Relaxed structures: P63/mmc Tl(0001) on Fm-3m TaN(100)

7 cells of Tl(0001) on 8 of TaN(100), with [1-100] along [011]; the film is strained by +2.4% and +1.4% in the plane and −1.8% along its normal. The learned potential PET-MAD placed the film on the substrate, for up to three pairs of terminations. DFT then relaxed up to 6 Å on each side of the interface, with the rest of the substrate held and the rest of the film rigid, and the same atoms of each slab alone.

The interface (N48Ta48Tl35), relaxed in r2SCAN+rVV10:
131
Lattice="-6.2063 0 0 -3.1032 -12.4126 0 0 0 38.4" pbc="T T F"
N -6.484 -9.41 6.664
N -3.381 -9.41 6.664
N -6.484 -6.307 6.664
N -3.381 -6.307 6.664
N -6.484 -3.204 6.664
N -3.381 -3.204 6.664
N -3.381 -0.101 6.664
N -0.277 -0.101 6.664
Ta -8.037 -10.965 7.025
Ta -4.934 -10.965 7.025
Ta -8.037 -7.862 7.025
Ta -4.934 -7.862 7.025
Ta -4.934 -4.759 7.025
Ta -1.831 -4.759 7.025
Ta -4.934 -1.655 7.025
Ta -1.831 -1.655 7.025
Ta -6.444 -9.388 8.95
Ta -3.341 -9.388 8.95
Ta -6.444 -6.285 8.95
Ta -3.341 -6.285 8.95
Ta -6.444 -3.182 8.95
Ta -3.341 -3.182 8.95
Ta -3.341 -0.079 8.95
Ta -0.238 -0.079 8.95
N -7.995 -10.936 9.201
N -4.892 -10.936 9.201
N -7.995 -7.833 9.201
N -4.892 -7.833 9.201
N -4.892 -4.73 9.201
N -1.789 -4.73 9.201
N -4.892 -1.627 9.201
N -1.789 -1.627 9.201
N -6.507 -9.402 11.205
N -3.404 -9.402 11.205
N -6.507 -6.299 11.205
N -3.404 -6.299 11.205
N -6.507 -3.196 11.205
N -3.404 -3.196 11.205
N -3.404 -0.093 11.205
N -0.301 -0.093 11.205
Ta -8.05 -10.951 11.416
Ta -4.947 -10.951 11.416
Ta -8.05 -7.848 11.416
Ta -4.947 -7.848 11.416
Ta -4.947 -4.744 11.416
Ta -1.844 -4.744 11.416
Ta -4.947 -1.641 11.416
Ta -1.844 -1.641 11.416
Ta -6.325 -12.369 13.418
Ta -6.324 -9.493 13.425
Ta -3.361 -9.3 13.414
Ta -6.639 -6.251 13.401
Ta -3.255 -6.316 13.438
Ta -3.5 -3.222 13.411
Ta -6.347 -3.122 13.434
Ta -0.211 -0.168 13.417
N -8.026 -10.927 13.633
N -7.926 -7.949 13.63
N -4.951 -7.747 13.601
N -4.937 -4.858 13.628
N -1.818 -4.594 13.643
N -1.835 -1.692 13.615
N -4.787 -1.524 13.62
N -4.722 -10.948 13.694
N -6.612 -6.211 15.607
N -3.488 -3.287 15.629
N -6.405 -12.4 15.689
N -6.342 -9.464 15.685
N -3.361 -9.248 15.693
N -3.273 -6.333 15.699
N -6.384 -3.146 15.704
N -0.213 -0.221 15.684
Ta -7.869 -7.888 15.847
Ta -5.001 -7.711 15.813
Ta -1.901 -1.718 15.835
Ta -4.739 -1.613 15.825
Ta -4.712 -10.963 15.902
Ta -8.049 -10.91 15.865
Ta -4.962 -4.902 15.861
Ta -1.851 -4.606 15.882
Ta -3.29 -12.398 17.893
Ta -6.47 -9.46 17.881
Ta -3.297 -9.458 17.88
Ta -6.384 -6.355 17.863
Ta -3.296 -6.134 17.877
Ta -6.476 -3.295 17.894
Ta -3.227 -3.105 17.872
N -4.878 -1.622 17.918
Ta -3.216 -0.013 17.883
N -4.824 -7.874 17.963
N -8.009 -7.835 17.99
N -1.665 -1.579 18.034
N -1.733 -4.769 18.148
N -4.859 -4.673 18.065
N -7.933 -10.978 18.17
N -4.859 -10.889 18.185
Tl -3.446 -7.999 20.757
Tl -3.444 -4.451 20.835
Tl -3.486 -0.968 20.823
Tl -3.463 -11.668 20.922
Tl -6.564 -9.76 20.93
Tl -6.575 -6.269 20.892
Tl -6.582 -2.726 20.879
Tl -7.572 -11.579 23.49
Tl -4.464 -9.829 23.472
Tl -7.611 -8.035 23.508
Tl -4.49 -6.279 23.465
Tl -1.381 -4.529 23.496
Tl -4.502 -2.707 23.486
Tl -1.411 -1.006 23.5
Tl -3.373 -11.548 26.121
Tl -6.476 -9.775 26.121
Tl -3.373 -8.002 26.121
Tl -6.476 -6.229 26.121
Tl -3.373 -4.455 26.121
Tl -6.476 -2.682 26.121
Tl -3.373 -0.909 26.121
Tl -7.522 -11.551 28.812
Tl -4.418 -9.778 28.812
Tl -7.522 -8.005 28.812
Tl -4.418 -6.231 28.812
Tl -1.315 -4.458 28.812
Tl -4.418 -2.685 28.812
Tl -1.315 -0.912 28.812
Tl -3.372 -11.551 31.574
Tl -6.475 -9.778 31.574
Tl -3.372 -8.005 31.574
Tl -6.475 -6.231 31.574
Tl -3.372 -4.458 31.574
Tl -6.475 -2.685 31.574
Tl -3.372 -0.911 31.574

The strained slab of P63/mmc Tl(0001) alone (Tl35), relaxed in r2SCAN+rVV10:
35
Lattice="-6.2063 0 0 -3.1032 -12.4126 0 0 0 24" pbc="T T F"
Tl -3.424 -11.574 6.657
Tl -6.529 -9.801 6.659
Tl -3.426 -8.028 6.658
Tl -6.528 -6.255 6.657
Tl -3.421 -4.482 6.66
Tl -6.521 -2.708 6.658
Tl -3.421 -0.934 6.657
Tl -7.625 -11.473 9.381
Tl -4.523 -9.7 9.381
Tl -7.627 -7.925 9.381
Tl -4.524 -6.152 9.38
Tl -1.418 -4.377 9.381
Tl -4.52 -2.605 9.381
Tl -1.418 -0.833 9.379
Tl -3.419 -11.518 12.001
Tl -6.522 -9.745 12.001
Tl -3.419 -7.971 12.001
Tl -6.522 -6.198 12.001
Tl -3.419 -4.425 12.001
Tl -6.522 -2.652 12.001
Tl -3.419 -0.878 12.001
Tl -7.568 -11.521 14.691
Tl -4.465 -9.747 14.691
Tl -7.568 -7.974 14.691
Tl -4.465 -6.201 14.691
Tl -1.362 -4.428 14.691
Tl -4.465 -2.654 14.691
Tl -1.362 -0.881 14.691
Tl -3.419 -11.52 17.453
Tl -6.522 -9.747 17.453
Tl -3.419 -7.974 17.453
Tl -6.522 -6.201 17.453
Tl -3.419 -4.428 17.453
Tl -6.522 -2.654 17.453
Tl -3.419 -0.881 17.453
